Relaxed structures: amorphous SiO2/HfO2 with an oxide layer of 75% Nb and 25% Ti

Each slab has the added oxide between SiO2 below and HfO2 above. Learned potentials melted, quenched and relaxed it. DFT then relaxed only its middle, for up to 12 steps.

A slab (Hf24Nb6O115Si24Ti2), relaxed in r2SCAN:
171
Lattice="10.5 0 0 0 10.5 0 0 0 30" pbc="T T F"
O 7.487 4.775 5.421
O 4.785 4.361 5.53
O 6.222 2.207 5.693
O 2.153 3.563 5.89
O 9.976 4.324 5.854
O 9.567 6.902 5.886
Si 6.265 3.812 5.979
O 1.538 8.068 6.106
O 0.274 1.742 6.18
Si 8.825 5.439 6.184
O 8.296 1.01 6.347
O 9.984 9.557 6.275
O 6.051 10.086 6.253
Si 0.625 3.317 6.424
Si 3.409 4.463 6.413
O 2.889 5.972 6.435
O 4.306 8.141 6.51
Si 10.488 8.053 6.624
Si 6.728 1.001 6.677
Si 9.77 0.587 6.768
Si 2.859 7.511 6.875
Si 5.507 8.925 7.256
O 6.395 3.799 7.6
O 8.242 5.737 7.67
O 6.797 7.999 7.694
O 3.838 4.085 7.947
O 0.604 3.731 7.979
O 6.477 1.127 8.305
O 0.049 7.833 8.276
O 9.853 0.628 8.374
Si 7.15 6.618 8.487
O 2.609 7.785 8.458
Si 5.287 4.387 8.609
O 4.895 9.647 8.575
O 5.663 5.964 8.675
Si 1.277 8.145 9.3
Si 5.719 0.239 9.489
Si 0.555 3.303 9.508
Si 0.244 0.536 9.707
O 1.229 1.824 9.686
O 1.124 9.692 9.778
O 7.912 6.76 9.893
O 9.539 3.207 10.065
O 5.427 3.806 10.077
O 1.264 4.421 10.398
O 4.744 1.069 10.521
O 6.724 9.892 10.478
O 1.379 7.287 10.659
O 9.67 0.737 10.915
O 7.354 2.303 10.914
Si 8.949 2.178 11.183
O 3.061 2.937 11.344
Si 6.428 3.57 11.32
Si 7.838 6.41 11.459
O 7.175 4.944 11.726
Si 4.238 1.967 11.791
Si 2.08 4.13 11.763
Si 2.362 7.004 11.91
O 3.704 7.909 11.883
O 2.91 5.495 12.007
O 6.942 7.633 12.022
Si 6.851 9.255 11.966
O 9.311 6.432 12.155
O 5.416 2.967 12.448
O 9.149 2.637 12.697
O 8.124 9.898 12.736
O 5.527 9.548 12.861
O 1.175 3.817 13.049
O 3.753 1.261 13.152
Si 4.345 8.515 13.247
O 1.486 7.315 13.268
Ti 10.105 6.996 13.694
O 0.077 9.429 13.845
O 3.096 9.4 13.843
Si 8.961 9.469 14.053
Hf 10.089 3.428 14.202
O 8.67 7.889 14.338
O 4.728 7.427 14.363
O 6.409 1.369 14.722
O 10.201 5.492 14.699
Hf 4.509 1.871 14.848
Nb 1.673 8.949 14.934
O 0.294 1.725 14.953
O 8.171 3.783 15.132
O 8.569 10.341 15.335
O 0.612 7.467 15.726
Nb 6.835 0.125 16.056
O 4.623 0.341 16.146
O 2.907 2.408 16.09
O 5.245 3.501 16.093
O 2.553 5.338 16.061
O 6.572 6.035 16.102
O 1.664 10.456 16.058
O 3.054 8.334 16.238
O 6.384 8.813 16.199
O 0.211 3.792 16.308
Hf 5.011 7.409 16.343
Nb 7.018 4.316 16.394
Nb 0.82 5.662 16.439
Nb 0.903 1.892 16.692
Hf 3.563 3.969 17.271
Hf 3.33 10.068 17.387
O 7.247 1.062 17.563
O 9.933 1.256 17.585
O 4.493 5.827 17.841
O 7.859 4.28 18.081
O 4.585 8.611 18.078
O 1.809 3.413 18.168
O 1.883 0.761 18.348
O 0.908 6.131 18.294
O 8.308 9.323 18.746
O 4.565 0.476 19.03
Hf 8.606 0.897 19.117
O 4.541 3.585 19.055
O 1.417 8.804 19.12
O 9.836 2.487 19.79
Hf 4.69 5.689 19.825
O 6.291 7.364 19.902
Ti 1.386 10.452 19.901
O 7.191 2.124 19.98
Hf 8.215 3.849 20.029
Hf 1.259 7.068 20.035
Hf 4.773 9.005 20.007
Hf 1.176 3.461 20.074
Hf 4.576 2.015 20.235
O 3.467 7.319 20.162
Nb 7.99 8.292 20.18
O 9.666 7.459 20.272
O 2.626 2.035 20.499
O 2.713 4.97 20.506
O 10.073 10.412 20.493
O 6.464 4.85 20.6
O 10.118 4.832 20.585
O 6.586 9.859 20.636
O 3.029 9.962 20.684
O 1.232 3.512 22.207
O 4.734 3.509 22.206
O 8.229 3.511 22.205
O 1.236 8.762 22.212
O 4.729 8.761 22.205
O 8.231 8.76 22.208
O 1.232 0.79 22.404
O 4.73 0.789 22.404
O 8.231 0.787 22.402
O 1.232 6.04 22.402
O 4.732 6.038 22.4
O 8.232 6.039 22.402
Hf 2.982 4.926 22.688
Hf 6.481 4.926 22.689
Hf 9.981 4.927 22.689
Hf 2.98 10.175 22.693
Hf 6.479 10.176 22.69
Hf 9.981 10.177 22.693
Hf 1.231 2.263 23.792
Hf 4.731 2.263 23.793
Hf 8.23 2.264 23.79
Hf 1.233 7.511 23.794
Hf 4.732 7.512 23.79
Hf 8.232 7.512 23.793
O 2.979 1.116 24.219
O 6.481 1.117 24.215
O 9.981 1.118 24.217
O 2.982 3.558 24.164
O 6.481 3.56 24.166
O 9.978 3.559 24.163
O 2.983 6.365 24.215
O 6.482 6.367 24.214
O 9.982 6.366 24.216
O 2.985 8.807 24.17
O 6.479 8.809 24.165
O 9.98 8.808 24.168

A slab (Hf24Nb6O115Si24Ti2), relaxed in r2SCAN:
171
Lattice="10.5 0 0 0 10.5 0 0 0 30" pbc="T T F"
O 8.751 1.072 5.446
O 0.899 1.515 5.563
O 9.747 3.645 5.654
O 7.981 8.925 5.724
O 6.188 0.344 5.924
O 9.071 6.394 5.93
O 3.649 1.097 5.978
Si 9.928 2.061 6.034
Si 7.746 10.481 6.163
O 7.373 4.471 6.302
Si 8.949 4.845 6.435
Si 2.13 1.106 6.561
Si 8.864 7.868 6.605
O 10.311 8.581 6.684
Si 5.07 1.144 6.776
O 5.533 2.681 6.942
O 1.906 10.106 7.138
Si 6.373 3.944 7.453
O 9.815 1.931 7.663
O 2.064 2.247 7.695
O 8.029 0.079 7.769
O 5.334 5.141 7.794
Si 0.784 9.171 7.821
O 9.45 4.824 7.992
O 8.181 7.773 8.09
O 4.922 0.519 8.276
O 1.421 7.861 8.507
Si 9.256 0.728 8.602
O 7.304 3.575 8.747
O 10.433 10.126 8.833
O 3.167 4.187 8.943
Si 4.35 5.271 9.062
O 3.718 6.763 9.142
Si 2.384 2.801 9.158
Si 8.555 4.457 9.303
O 3.195 9.359 9.508
Si 4.011 0.25 9.621
Si 7.989 7.439 9.633
Si 2.639 7.845 9.578
O 3.15 1.599 9.894
O 8.106 5.864 9.904
O 1.103 3.195 10.001
O 8.816 1.127 10.102
O 6.521 7.706 10.284
O 9.169 8.284 10.32
O 5.229 5.285 10.457
O 9.257 3.742 10.559
O 4.694 0.062 11.049
O 2.161 7.335 11.033
Si 0.251 3.91 11.149
Si 5.812 6.587 11.275
O 0.492 5.5 11.387
Si 8.317 0.965 11.641
O 6.738 1.214 11.714
Si 9.458 8.717 11.841
O 4.612 7.381 12.01
O 0.463 9.291 12.052
Si 1.629 6.349 12.187
O 8.498 9.953 12.197
Si 5.507 0.433 12.367
O 6.842 6.098 12.421
O 0.697 3.212 12.546
O 8.906 2.006 12.706
O 9.182 7.371 12.682
O 2.47 5.179 12.994
O 3.012 9.284 12.998
Si 4.4 8.438 13.221
O 5.625 9.523 13.183
Si 1.456 8.953 13.296
Si 8.141 6.327 13.36
O 1.307 7.331 13.45
O 4.988 1.462 13.552
O 8.78 4.871 13.689
Nb 1.609 3.874 14.103
Hf 8.757 2.98 14.377
O 4.297 7.633 14.595
O 0.973 9.786 14.594
O 7.717 7.216 14.677
O 0.287 2.252 14.865
O 2.972 3.063 14.974
O 6.867 3.453 15.007
O 7.554 1.098 15.117
Nb 5.868 1.71 15.22
O 0.519 4.874 15.272
Ti 0.764 0.711 15.711
O 5.882 5.792 16.216
O 4.994 0.399 16.437
Ti 7.288 7.037 16.39
Hf 4.122 7.049 16.453
O 8.97 3.1 16.622
O 2.246 1.063 16.695
O 5.232 2.943 16.703
O 3.051 5.395 16.73
O 8.491 5.502 16.675
O 9.85 0.5 16.863
O 3.081 8.868 16.897
Hf 3.202 3.084 17.09
Hf 6.84 4.196 17.077
Nb 10.343 4.871 17.101
O 5.851 8.045 17.12
O 1.29 3.742 17.634
Nb 3.762 10.336 17.741
O 0.587 6.491 17.759
Nb 8.805 1.666 17.959
O 8.131 7.607 18.075
O 7.419 0.499 18.403
O 3.587 1.671 18.645
O 7.529 3.104 18.691
O 3.82 4.151 18.724
O 3.802 7.037 18.68
O 6.571 5.531 18.75
Hf 2.378 5.574 18.842
O 9.967 4.783 19.11
Hf 6.14 7.534 19.115
O 4.749 9.409 19.129
O 10.269 1.808 19.155
Hf 9.583 7.069 19.279
O 2.152 9.73 19.679
O 10.07 8.86 19.771
O 7.144 8.89 20.194
Hf 0.393 0.038 20.257
Nb 6.969 0.174 20.303
Hf 3.72 2.87 20.319
O 2.014 4.188 20.36
Hf 7.214 4.446 20.422
Hf 3.372 8.244 20.382
O 1.903 6.883 20.509
Hf 0.146 3.404 20.557
O 8.446 6.356 20.71
O 8.71 0.762 20.785
O 5.367 1.112 20.767
O 5.408 3.728 20.773
O 5.136 7.151 20.819
O 1.623 1.671 20.858
O 8.775 3.457 21.097
O 0.019 5.165 22.419
O 3.511 5.157 22.416
O 7.012 5.158 22.414
O 0.011 10.414 22.413
O 3.513 10.409 22.411
O 7.017 10.408 22.412
O 0.014 2.442 22.605
O 3.514 2.435 22.608
O 7.016 2.434 22.607
O 0.016 7.69 22.607
O 3.514 7.684 22.61
O 7.016 7.684 22.608
Hf 1.762 1.323 22.894
Hf 5.264 1.321 22.895
Hf 8.766 1.322 22.897
Hf 1.764 6.572 22.902
Hf 5.264 6.571 22.899
Hf 8.766 6.573 22.898
Hf 0.015 3.908 23.999
Hf 3.513 3.906 23.999
Hf 7.015 3.906 23.997
Hf 0.015 9.16 23.997
Hf 3.515 9.158 23.996
Hf 7.016 9.157 23.997
O 1.762 2.758 24.423
O 5.265 2.758 24.422
O 8.766 2.759 24.425
O 1.765 5.201 24.378
O 5.263 5.199 24.372
O 8.762 5.2 24.369
O 1.765 8.011 24.426
O 5.265 8.009 24.422
O 8.766 8.009 24.425
O 5.264 10.45 24.368
O 1.763 10.452 24.366
O 8.763 10.451 24.372

A slab (Hf24Nb6O115Si24Ti2), relaxed in r2SCAN:
171
Lattice="10.5 0 0 0 10.5 0 0 0 30" pbc="T T F"
O 8.5 3.417 5.062
O 6.526 1.433 5.58
Si 7.221 2.867 5.981
O 3.839 0.305 6.15
O 5.876 3.805 6.194
Si 5.399 0.698 6.546
Si 9.366 3.855 6.451
O 9.153 5.465 6.603
O 0.466 3.497 6.671
O 6.089 9.77 6.814
O 1.533 9.385 7.001
Si 2.679 0.043 7.297
O 8.234 2.994 7.333
O 3.312 3.668 7.294
O 7.688 7.738 7.392
O 1.906 1.447 7.529
Si 4.943 3.433 7.505
Si 1.785 3.06 7.596
O 5.182 1.82 7.737
Si 8.811 6.591 7.724
O 10.291 7.312 7.917
Si 6.584 8.789 7.981
Si 1.046 8.331 8.18
O 2.461 7.602 8.623
O 5.242 8.067 8.604
O 3.459 9.999 8.643
O 5.672 4.279 8.684
O 8.081 5.749 8.922
O 7.314 9.8 9.03
O 1.367 3.552 9.092
Si 3.756 8.474 9.175
O 0.505 9.265 9.394
Si 6.903 4.883 9.584
O 3.32 4.896 10.129
O 7.746 3.832 10.461
Si 2.06 3.919 10.502
O 5.919 5.706 10.601
Si 7.548 9.671 10.64
O 3.771 8.573 10.781
O 8.842 8.704 10.774
Si 10.407 9.162 10.919
Si 4.638 4.804 11.034
O 5.103 3.186 11.105
O 2.62 2.578 11.28
O 7.895 0.565 11.377
O 1.072 4.799 11.399
O 6.231 9.118 11.406
O 10.477 0.148 11.561
O 4.374 0.543 11.681
O 9.539 2.508 11.785
Si 4.686 9.44 11.809
Si 4.083 2.131 11.882
Si 8.433 3.667 11.9
O 0.581 8.235 12.066
Si 9.253 0.985 12.182
O 9.257 4.902 12.516
O 4.312 5.074 12.59
Si 0.357 4.9 12.849
O 7.278 3.249 12.981
O 4.42 8.85 13.277
O 4.34 2.575 13.429
O 6.546 5.892 13.387
O 8.876 7.728 13.422
Nb 5.695 4.086 13.557
Si 0.008 7.761 13.552
O 0.927 3.635 13.701
O 0.596 6.252 13.676
O 9.078 0.849 13.787
Nb 7.266 7.34 14.358
O 3.257 6.719 14.722
Si 4.042 8.119 14.677
O 0.341 8.645 14.865
O 7.223 9.393 14.886
O 2.677 1.103 15.09
Nb 1.994 2.863 15.079
Nb 8.039 0.476 15.376
O 5.714 4.212 15.382
O 5.433 7.538 15.378
O 3.224 9.131 15.601
O 3.155 4.071 15.738
O 7.857 6.351 15.681
O 6.928 1.843 15.873
Hf 4.304 5.72 16.112
Si 3.006 0.054 16.315
O 0.771 2.51 16.353
O 9.096 0.215 16.865
Hf 0.142 8.953 16.863
O 4.346 0.445 17.085
O 8.746 3.736 17.104
O 0.959 4.956 17.135
O 8.915 8.159 17.139
Hf 6.75 3.512 17.26
O 1.662 10.445 17.272
O 5.991 5.574 17.454
Ti 7.607 7 17.586
Ti 10.36 3.498 17.71
O 1.12 7.491 17.731
O 3.465 6.168 17.799
O 4.998 3.188 18.21
O 7.113 1.941 18.629
Nb 1.619 5.868 18.6
O 6.598 7.984 18.636
O 8.537 6 18.745
Hf 5.08 1.158 18.779
O 10.281 1.907 18.947
O 3.067 1.669 19.207
O 10.245 9.662 19.174
Hf 8.506 0.526 19.35
O 0.155 4.466 19.335
Hf 4.911 5.304 19.335
O 6.91 4.339 19.448
O 2.947 4.511 19.45
O 3.083 9.509 19.362
Hf 1.527 0.405 19.458
O 6.615 10.273 19.491
Si 7.863 5.706 20.227
O 3.928 6.886 20.225
O 1.254 7.106 20.296
O 6.366 6.39 20.528
Hf 6.727 8.498 20.623
O 5.077 1.771 20.756
Hf 3.111 3.024 20.8
Hf 10.346 3.102 20.821
Hf 10.21 8.302 20.807
Nb 3.157 8.387 20.808
O 8.504 1.871 20.874
Hf 6.715 2.9 20.85
O 8.606 7.105 20.906
O 1.348 1.73 21.001
O 8.485 9.643 21.119
O 4.908 4.239 21.207
O 8.473 4.509 21.265
O 4.898 9.206 21.304
O 1.416 9.559 21.272
O 1.462 4.194 21.44
O 3.196 3.143 22.938
O 6.692 3.147 22.941
O 10.198 3.151 22.937
O 3.197 8.395 22.929
O 6.697 8.398 22.934
O 10.197 8.4 22.938
O 3.198 0.421 23.132
O 6.699 0.426 23.127
O 10.198 0.426 23.124
O 3.196 5.669 23.125
O 6.698 5.673 23.128
O 10.195 5.677 23.135
Hf 1.444 4.558 23.42
Hf 4.947 4.554 23.419
Hf 8.447 4.561 23.422
Hf 1.447 9.809 23.416
Hf 4.948 9.808 23.416
Hf 8.448 9.809 23.416
Hf 3.197 1.892 24.523
Hf 6.698 1.891 24.522
Hf 10.199 1.893 24.518
Hf 3.198 7.142 24.513
Hf 6.698 7.145 24.517
Hf 10.198 7.147 24.523
O 1.446 0.743 24.945
O 4.95 0.745 24.944
O 8.448 0.744 24.944
O 1.443 3.185 24.895
O 4.943 3.187 24.898
O 8.449 3.185 24.892
O 1.449 5.996 24.946
O 4.947 5.996 24.94
O 1.449 8.437 24.889
O 4.946 8.437 24.887
O 8.447 8.439 24.89
O 8.445 5.997 24.951

A slab (Hf24Nb6O115Si24Ti2), relaxed in r2SCAN:
171
Lattice="10.5 0 0 0 10.5 0 0 0 29" pbc="T T F"
O 1.021 2.878 5.111
O 8.848 3.365 5.091
O 9.662 0.844 5.242
O 8.934 8.699 5.239
O 3.728 3.622 5.277
O 1.872 5.429 5.298
O 8.555 5.945 5.321
O 5.6 1.878 5.579
Si 10.038 2.383 5.631
O 6.349 4.383 5.573
Si 2.183 3.877 5.707
Si 7.954 4.515 5.837
O 3.03 7.819 5.925
Si 5.149 3.364 6.025
Si 9.135 7.288 6.04
Si 8.817 10.15 5.973
O 4.617 9.996 6.094
O 7.244 10.468 6.09
O 0.26 7.228 6.218
Si 1.817 6.752 6.253
Si 5.798 0.552 6.47
Si 4.233 8.568 6.76
O 5.679 7.827 6.955
O 10.024 2.492 7.259
O 2.139 3.711 7.328
O 8.223 7.359 7.399
O 8.171 4.303 7.453
O 9.385 9.998 7.475
O 4.959 3.397 7.653
O 2.187 6.271 7.765
O 5.723 0.973 8.052
Si 6.803 7.678 8.124
Si 9.48 3.697 8.201
O 0.044 4.913 8.303
O 3.749 8.803 8.274
O 1.15 9.013 8.272
Si 1.66 4.864 8.36
Si 10.202 9.527 8.756
Si 5.268 2.375 8.872
O 6.47 6.293 8.969
O 6.83 8.976 9.104
Si 2.48 8.806 9.239
O 0.034 0.477 9.473
O 9.206 2.913 9.594
O 6.072 3.531 9.736
O 9.295 8.694 9.791
O 4.144 1.8 9.895
O 2.112 4.851 9.909
Si 5.962 5.165 10.044
O 2.481 7.489 10.167
Si 7.896 9.448 10.226
O 2.623 10.102 10.169
Si 9.583 1.486 10.303
O 8.184 0.56 10.435
O 4.461 5.638 10.452
Si 2.923 6.028 10.728
Si 3.445 0.757 10.924
O 6.882 5.266 11.358
O 10.286 1.837 11.706
O 7.501 8.975 11.717
O 4.537 0.037 11.903
O 2.364 1.515 11.87
O 2.561 6.099 12.296
O 10.338 9.986 12.582
Si 6.78 5.217 12.959
Nb 0.969 1.011 13.076
Nb 8.538 9.808 13.094
O 8.168 5.907 13.413
O 5.516 6.106 13.44
Si 4.265 10.029 13.435
O 6.663 3.679 13.525
O 2.63 9.801 13.626
O 5.188 8.736 13.782
Si 2.29 6.285 13.89
O 7.891 0.872 13.958
O 10.376 2.138 14.184
O 0.939 7.247 14.177
O 8.723 8.468 14.204
O 4.835 0.726 14.416
O 2.303 1.877 14.497
Si 5.09 7.258 14.51
O 2.239 4.859 14.569
Nb 9.502 6.501 14.591
Ti 6.616 2.29 14.689
O 3.438 7.173 14.675
O 10.158 4.853 14.901
O 0.296 10.255 15.14
Hf 1.03 3.428 15.327
Ti 1.641 9.053 15.291
O 5.193 2.752 15.741
O 5.923 7.044 15.847
Hf 9.318 1.176 15.91
Nb 3.706 1.597 15.867
O 7.805 2.705 15.995
O 8.714 6.779 16.145
O 2.797 10.304 16.213
O 7.66 10.457 16.344
O 2.614 3.027 16.649
O 10.38 2.667 16.767
O 1.467 8.07 16.796
Hf 7.149 6.817 17.473
O 6.213 4.93 17.693
O 4.167 1.19 17.797
O 6.253 8.693 17.835
O 9.455 0.632 17.85
O 1.115 4.969 17.908
Hf 7.536 3.456 18.098
O 3.544 5.037 18.112
O 8.688 5.13 18.068
O 8.673 8.392 18.118
Hf 2.395 6.74 18.225
O 3.586 8.425 18.172
Nb 7.605 10.103 18.166
O 6.899 1.488 18.302
Hf 2.593 10.226 18.313
O 1.658 1.559 18.532
Nb 2.24 3.463 18.545
Hf 10.098 5.097 19.44
O 6.183 6.752 19.44
O 0.871 6.906 19.448
O 0.927 9.861 19.357
Hf 10.333 1.421 19.49
Hf 5.052 5.059 19.472
Hf 5.074 8.465 19.546
Hf 5.266 1.46 19.555
Hf 9.995 8.434 19.586
O 8.918 3.081 19.708
O 6.157 3.357 19.695
O 6.236 10.171 19.785
O 3.617 3.195 19.91
O 0.862 3.401 19.858
O 3.634 6.716 20.006
O 3.718 10.315 19.992
O 8.899 10.261 20.016
O 8.963 6.695 20.108
O 10.058 1.477 21.637
O 10.058 4.972 21.641
O 10.058 8.477 21.639
O 4.81 1.48 21.656
O 4.808 4.978 21.656
O 4.811 8.474 21.655
O 2.282 1.476 21.843
O 7.529 1.473 21.84
O 2.284 4.972 21.846
O 7.529 4.974 21.834
O 2.285 8.477 21.845
O 7.53 8.473 21.831
Hf 3.4 3.224 22.142
Hf 8.647 3.224 22.119
Hf 3.401 6.725 22.139
Hf 8.649 6.723 22.118
Hf 3.399 10.226 22.138
Hf 8.647 10.223 22.117
Hf 0.806 1.473 23.227
Hf 6.065 1.472 23.238
Hf 0.81 4.971 23.229
Hf 6.066 4.973 23.235
Hf 0.809 8.474 23.226
Hf 6.067 8.471 23.233
O 4.771 3.228 23.615
O 10.015 3.223 23.593
O 4.77 6.725 23.615
O 7.214 6.723 23.649
O 10.017 6.724 23.593
O 4.77 10.226 23.61
O 10.014 10.229 23.592
O 1.957 3.221 23.663
O 7.214 3.224 23.651
O 1.956 6.724 23.655
O 1.955 10.224 23.659
O 7.213 10.218 23.652

A slab (Hf24Nb6O115Si24Ti2), relaxed in r2SCAN:
171
Lattice="10.5 0 0 0 10.5 0 0 0 30" pbc="T T F"
O 0.058 4.29 5.343
O 0.013 8.662 5.335
O 8.322 10.027 5.413
O 9.067 2.102 5.451
O 1.52 6.485 5.585
O 8.272 7.332 5.608
O 6.614 1.457 5.732
O 2.605 4.09 5.708
O 2.578 8.879 5.674
O 8.034 4.657 5.805
Si 9.26 3.594 6.012
Si 9.034 8.709 5.984
Si 8.101 0.973 6.087
Si 1.323 4.971 6.082
Si 1.286 8.006 6.063
O 4.821 10.1 6.098
O 4.25 2.17 6.192
O 4.728 7.453 6.229
O 4.949 4.838 6.53
Si 3.943 8.838 6.524
Si 5.319 1.043 6.588
Si 3.852 3.66 6.62
Si 8.076 6.075 6.612
Si 5.199 6.271 7.235
O 6.773 6.34 7.496
O 9.481 3.463 7.629
O 9.126 8.83 7.609
O 8.233 0.871 7.71
O 1.112 4.947 7.71
O 9.29 6.03 7.693
O 1.049 8.034 7.675
O 3.565 8.89 8.104
O 5.707 0.946 8.178
O 3.523 3.583 8.18
Si 10.117 4.784 8.333
Si 10.39 8.672 8.611
O 4.507 6.543 8.682
Si 7.152 0.854 8.929
O 1.491 1.993 8.957
O 0.256 10.169 9.129
Si 4.09 7.965 9.315
Si 2.759 2.935 9.4
O 7.507 9.99 9.749
O 5.495 8.499 9.847
O 7.319 2.151 9.867
O 9.815 5.149 9.892
O 10.307 7.754 9.915
Si 0.985 0.77 10.045
O 3.93 2.11 10.14
O 7.874 7.281 10.4
O 2.217 4.057 10.464
O 2.977 7.989 10.488
Si 6.956 8.645 10.482
Si 9.374 6.61 10.555
O 2.201 10.49 10.871
O 0.043 1.453 11.196
Si 7.314 2.561 11.43
Si 4.515 2.189 11.633
Si 2.7 9.128 11.629
O 5.83 3.167 11.763
O 8.529 3.604 11.819
O 5.156 0.755 11.905
O 6.67 8.971 12.033
Si 2.341 4.061 12.074
O 9.762 6.462 12.117
O 7.87 1.302 12.326
O 3.237 2.748 12.509
O 4.048 9.148 12.546
O 0.774 4.289 12.624
O 3.244 5.264 12.667
O 1.604 8.688 12.749
Si 5.493 9.877 12.699
Nb 9.675 2.33 12.759
Si 10.464 5.609 13.288
O 0.799 2.091 13.856
O 6.161 5.638 14.118
O 6.049 10.206 14.149
O 0.991 6.438 14.188
O 9.3 5.029 14.257
Nb 4.265 5.524 14.268
O 8.809 2.179 14.359
Ti 1.768 8.093 14.447
Ti 7.179 1.135 14.606
O 5.943 2.411 14.716
O 3.477 7.031 14.793
O 3.131 1.777 15.344
Nb 7.682 5.367 15.257
O 0.291 8.863 15.317
O 2.937 9.241 15.537
O 4.065 4.352 15.63
Nb 1.337 2.078 15.656
O 10.237 1.041 16.139
O 7.639 6.891 16.246
O 7.425 0.658 16.275
Hf 4.76 2.481 16.311
O 7.378 4.073 16.432
O 1.227 3.681 16.557
Nb 0.085 9.871 16.893
O 4.717 0.473 17.096
O 1.794 0.659 17.216
Nb 3.228 9.921 17.191
O 1.416 8.739 17.791
O 9.056 9.495 17.85
O 5.992 2.399 18.002
O 3.466 2.897 18.001
Hf 7.122 0.476 18.259
O 6.015 5.427 18.349
Hf 7.22 7.097 18.279
O 6.451 9.013 18.267
Hf 2.006 4.311 18.358
O 8.634 5.369 18.371
O 3.361 5.865 18.465
O 0.843 6.011 18.586
O 8.485 2.081 18.681
Hf 7.356 3.85 18.7
O 3.738 8.872 18.799
Hf 2.169 7.425 19.158
O 0.273 0.259 19.433
O 0.45 3.693 19.467
O 8.711 7.46 19.553
Hf 4.403 2.261 19.663
O 5.648 0.616 19.797
Hf 10.048 1.99 19.926
Hf 4.769 5.565 20.002
Hf 9.841 5.748 20.004
O 5.951 7.244 20.003
Hf 9.646 9.174 19.968
Hf 5.318 9.142 20.117
O 7.953 10.294 20.154
O 5.829 3.716 20.288
O 3.061 1.087 20.438
O 3.179 4.015 20.393
O 0.69 7.739 20.494
O 8.382 4.197 20.608
O 3.295 6.898 20.837
O 9.028 1.646 21.586
O 1.04 2.097 21.682
O 4.11 9.567 21.725
O 0.84 5.299 21.77
O 9.122 6.405 21.898
O 5.705 5.619 22.014
O 9.294 9.236 21.954
O 6.61 8.994 22.095
Hf 2.498 0.443 22.295
Hf 2.213 3.788 22.26
Hf 7.197 4.101 22.281
Hf 7.639 0.339 22.363
O 6.502 2.179 22.436
Hf 2.105 7.05 22.517
O 1.647 9.019 22.631
O 3.526 2.339 22.787
Hf 7.777 7.523 23.043
Hf 10.196 2.024 23.205
O 8.83 3.519 23.327
O 3.141 5.245 23.266
Hf 9.985 5.332 23.423
Hf 4.984 9.159 23.498
O 7.707 5.595 23.729
O 3.688 7.573 23.724
Hf 10.369 9.303 23.664
O 1.017 0.575 23.816
O 0.793 3.713 23.848
Hf 4.995 5.832 23.829
O 9.019 0.481 23.871
Hf 5.112 1.93 23.868
O 0.568 6.992 23.909
O 3.79 0.221 24.028
O 6.303 0.24 23.989
O 5.442 3.88 24.343
O 6.073 7.545 24.262
O 8.835 8.281 24.436
